Relaxed structures from a DFT study of a free-standing 0.62 nm diameter [100] nanowire of Mo (Im-3m); 6 atoms per repeat

They can include metastable forms, forms that only their symmetry keeps from distorting, and reference structures, such as a clean host or a free molecule. Many lattices were held, and may come from another functional.

A wire (6 Mo atoms), relaxed in PBEsol:
6
Lattice="3.1541 0 0 0 16 0 0 -8 13.8564" pbc="T F F"
Mo 0 4 5.937
Mo 1.577 1.828 6.04
Mo 1.577 6.171 6.04
Mo 0 1.828 7.816
Mo 0 6.172 7.816
Mo 1.577 4 7.919

A wire (6 Mo atoms), relaxed in r2SCAN:
6
Lattice="3.1541 0 0 0 16 0 0 -8 13.8564" pbc="T F F"
Mo 0 4 5.929
Mo 1.577 1.804 6.034
Mo 1.577 6.196 6.034
Mo 0 1.804 7.822
Mo 0 6.196 7.822
Mo 1.577 4 7.928
